Relaxed surfaces of PdNiTe2Se2 (Pm)

Miller indices refer to the conventional cell with roughly a = 6.6 Å, b = 3.8 Å, c = 5.0 Å, beta = 90.2°. A slab's termination, or an adsorbate's site, needn't be the most stable one. Unless it was free, the lattice is the bulk crystal's, which may come from another functional.

A (001) slab (3 Ni, 3 Pd, 6 Se and 6 Te atoms), relaxed in r2SCAN+rVV10 with the first 6 atoms held:
18
Lattice="3.7988 0 0 0 6.6248 0 0 0 26.9545" pbc="T T F"
Se 0 2.329 12.202
Se 1.899 5.427 12.159
Pd 0 0.024 13.392
Ni 1.899 3.333 13.392
Te 1.899 1.211 14.796
Te 0 4.371 14.754
Se 0 2.338 7.228
Se 1.899 5.43 7.187
Pd 0 0.032 8.404
Ni 1.899 3.338 8.409
Te 0 4.383 9.72
Te 1.899 1.215 9.769
Se 1.899 5.442 17.143
Se 0 2.318 17.179
Pd 0 0.02 18.385
Ni 1.899 3.348 18.368
Te 1.899 1.237 19.799
Te 0 4.356 19.768
